Relaxed structures: P4/nmm SrHCl(001) on I4/m Ba2CaWO6(001)

2 cells of SrHCl(001) on 1 of Ba2CaWO6(001), with [1-10] along [100]; the film is strained by +2.6% and +2.6% in the plane and −2.7% along its normal. The learned potential PET-MAD placed the film on the substrate, for up to three pairs of terminations. DFT then relaxed up to 6 Å on each side of the interface, with the rest of the substrate held and the rest of the film rigid, and the same atoms of each slab alone.

The interface (10 Ba, 5 Ca, 12 Cl, 12 H, 30 O, 12 Sr and 5 W atoms), relaxed in r2SCAN+rVV10:
86
Lattice="5.9248 0 0 0 5.9248 0 0 0 53.76" pbc="T T F"
Ca 2.965 2.96 7.019
O 1.341 1.306 7.189
O 4.62 1.337 7.199
O 1.31 4.583 7.205
O 4.59 4.616 7.206
W 0.003 0 7.407
O 0.006 0.006 9.213
Ba 2.967 0 9.184
Ba 0.004 2.962 9.181
O 2.962 2.955 9.371
O 4.269 1.552 11.336
O 1.556 1.654 11.334
W 2.962 2.96 11.307
O 4.37 4.267 11.326
O 1.655 4.366 11.329
Ca 0 5.922 11.413
O 2.962 2.962 13.255
Ba 2.962 0 13.43
Ba 0 2.962 13.43
O 0 0 13.604
W 0 0 15.525
O 1.396 1.32 15.525
O 4.605 1.396 15.525
Ca 2.962 2.962 15.525
O 1.32 4.529 15.525
O 4.529 4.605 15.525
O 0 0 17.446
Ba 2.962 0 17.62
Ba 0 2.962 17.62
O 2.962 2.962 17.795
Ca 0 0 19.716
O 1.566 1.643 19.716
O 4.282 1.566 19.716
W 2.962 2.962 19.716
O 4.359 4.282 19.716
O 1.643 4.359 19.716
O 2.956 2.969 21.637
Ba 2.958 0.004 21.773
Ba 5.922 2.969 21.773
O 0.026 5.89 21.965
O 4.566 1.375 23.812
W 5.918 0.004 23.892
O 1.353 1.366 23.862
O 1.342 4.562 23.909
O 4.539 4.587 23.869
Ca 2.947 2.976 23.995
O 5.893 0.034 25.8
Ba 2.969 0.097 25.765
Ba 5.83 2.953 25.764
O 3.147 2.764 26.327
Cl 0.109 2.87 28.726
Cl 3.038 5.799 28.727
Sr 3.06 2.849 29.272
Sr 0.084 5.824 29.72
H 1.58 1.393 30.901
H 4.511 1.397 30.893
H 1.576 4.332 30.91
H 4.514 4.327 30.901
Sr 0.083 2.865 32.259
Sr 3.043 5.824 32.258
Cl 3.039 2.867 33.258
Cl 0.077 5.829 33.258
Cl 0.077 2.868 35.291
Cl 3.04 5.83 35.291
Sr 3.038 2.867 36.289
Sr 0.075 5.829 36.289
H 1.555 1.386 37.654
H 4.519 1.385 37.653
H 1.556 4.347 37.653
H 4.517 4.349 37.654
Sr 0.075 2.867 39.017
Sr 3.037 5.83 39.017
Cl 3.039 2.867 40.016
Cl 0.077 5.829 40.016
Cl 0.077 2.868 42.048
Cl 3.04 5.83 42.048
Sr 3.033 2.869 43.061
Sr 0.071 5.831 43.061
H 1.553 1.389 44.405
H 4.514 1.387 44.406
H 1.552 4.349 44.406
H 4.515 4.352 44.405
Sr 0.075 2.873 45.761
Sr 3.038 5.835 45.761
Cl 3.04 2.876 46.827
Cl 0.077 5.838 46.827

The strained slab of P4/nmm SrHCl(001) alone (12 Cl, 12 H and 12 Sr atoms), relaxed in r2SCAN+rVV10:
36
Lattice="5.9248 0 0 0 5.9248 0 0 0 32" pbc="T T F"
Cl 0.049 2.902 6.832
Cl 3.006 5.864 6.831
Sr 3.004 2.9 7.896
Sr 0.044 5.861 7.897
H 1.52 1.416 9.246
H 4.484 1.416 9.246
H 1.521 4.378 9.246
H 4.482 4.377 9.246
Sr 0.041 2.897 10.588
Sr 3.004 5.86 10.588
Cl 3.003 2.894 11.6
Cl 0.041 5.857 11.6
Cl 0.041 2.895 13.633
Cl 3.003 5.857 13.633
Sr 3.002 2.894 14.631
Sr 0.039 5.856 14.631
H 1.519 1.414 15.995
H 4.482 1.412 15.995
H 1.52 4.375 15.995
H 4.481 4.376 15.995
Sr 0.039 2.895 17.359
Sr 3.001 5.857 17.359
Cl 3.003 2.894 18.358
Cl 0.041 5.857 18.358
Cl 0.041 2.895 20.39
Cl 3.003 5.857 20.39
Sr 2.997 2.897 21.403
Sr 0.035 5.859 21.403
H 1.517 1.417 22.747
H 4.478 1.415 22.747
H 1.516 4.377 22.747
H 4.479 4.379 22.747
Sr 0.039 2.9 24.103
Sr 3.001 5.862 24.103
Cl 3.004 2.904 25.169
Cl 0.041 5.866 25.169

The interface (10 Ba, 5 Ca, 12 Cl, 12 H, 30 O, 12 Sr and 5 W atoms), relaxed in r2SCAN+rVV10:
86
Lattice="5.9248 0 0 0 5.9248 0 0 0 53.76" pbc="T T F"
O 0.256 5.586 7.008
Ba 5.882 3.109 7.298
Ba 2.755 5.875 7.309
O 2.94 3.073 7.36
Ca 5.881 0.01 9.235
O 4.086 1.411 9.212
O 1.399 1.8 9.228
W 2.94 2.955 9.274
O 4.487 4.112 9.34
O 1.785 4.493 9.394
O 2.956 2.867 11.204
Ba 2.966 0.006 11.429
Ba 0.012 2.97 11.421
O 5.916 0.013 11.566
W 0 0 13.485
O 1.396 1.32 13.485
O 4.605 1.396 13.485
Ca 2.962 2.962 13.485
O 1.32 4.529 13.485
O 4.529 4.605 13.485
O 0 0 15.406
Ba 2.962 0 15.581
Ba 0 2.962 15.581
O 2.962 2.962 15.755
Ca 0 0 17.676
O 1.566 1.643 17.676
O 4.282 1.566 17.676
W 2.962 2.962 17.676
O 4.359 4.282 17.676
O 1.643 4.359 17.676
O 2.962 2.962 19.597
Ba 2.962 0 19.771
Ba 0 2.962 19.771
O 0 0 19.946
O 4.58 1.366 21.82
Ca 2.961 2.96 21.826
O 1.341 4.553 21.819
O 1.37 1.344 21.906
O 4.552 4.576 21.893
W 5.922 5.921 21.885
O 5.918 5.916 23.819
Ba 5.922 2.959 23.902
Ba 2.958 5.92 23.904
O 2.979 2.976 24.043
O 4.293 1.622 25.63
O 1.627 4.291 25.632
W 2.962 2.958 25.924
Ca 5.922 5.92 26.283
O 1.77 1.765 26.657
O 4.146 4.138 26.684
Cl 4.598 1.31 28.602
Cl 1.337 4.571 28.606
Sr 1.511 1.485 29.536
Sr 4.423 4.397 29.533
H 2.968 2.939 30.847
H 0.005 2.938 30.89
H 0.004 5.903 30.941
H 2.968 5.903 30.89
Sr 4.46 1.447 32.243
Sr 1.475 4.432 32.241
Cl 1.487 1.456 33.244
Cl 4.449 4.419 33.244
Cl 4.45 1.457 35.277
Cl 1.487 4.419 35.277
Sr 1.485 1.456 36.275
Sr 4.448 4.418 36.275
H 0.004 2.936 37.639
H 2.965 2.938 37.639
H 0.003 5.9 37.639
H 2.966 5.899 37.639
Sr 4.447 1.457 39.003
Sr 1.485 4.419 39.003
Cl 1.487 1.456 40.001
Cl 4.449 4.419 40.001
Cl 4.45 1.457 42.034
Cl 1.487 4.419 42.034
Sr 1.481 1.458 43.046
Sr 4.444 4.421 43.046
H 2.963 2.941 44.391
H 5.924 2.939 44.391
H 0.001 5.903 44.391
H 2.962 5.901 44.391
Sr 4.448 1.462 45.747
Sr 1.485 4.424 45.747
Cl 1.488 1.465 46.813
Cl 4.45 4.428 46.813
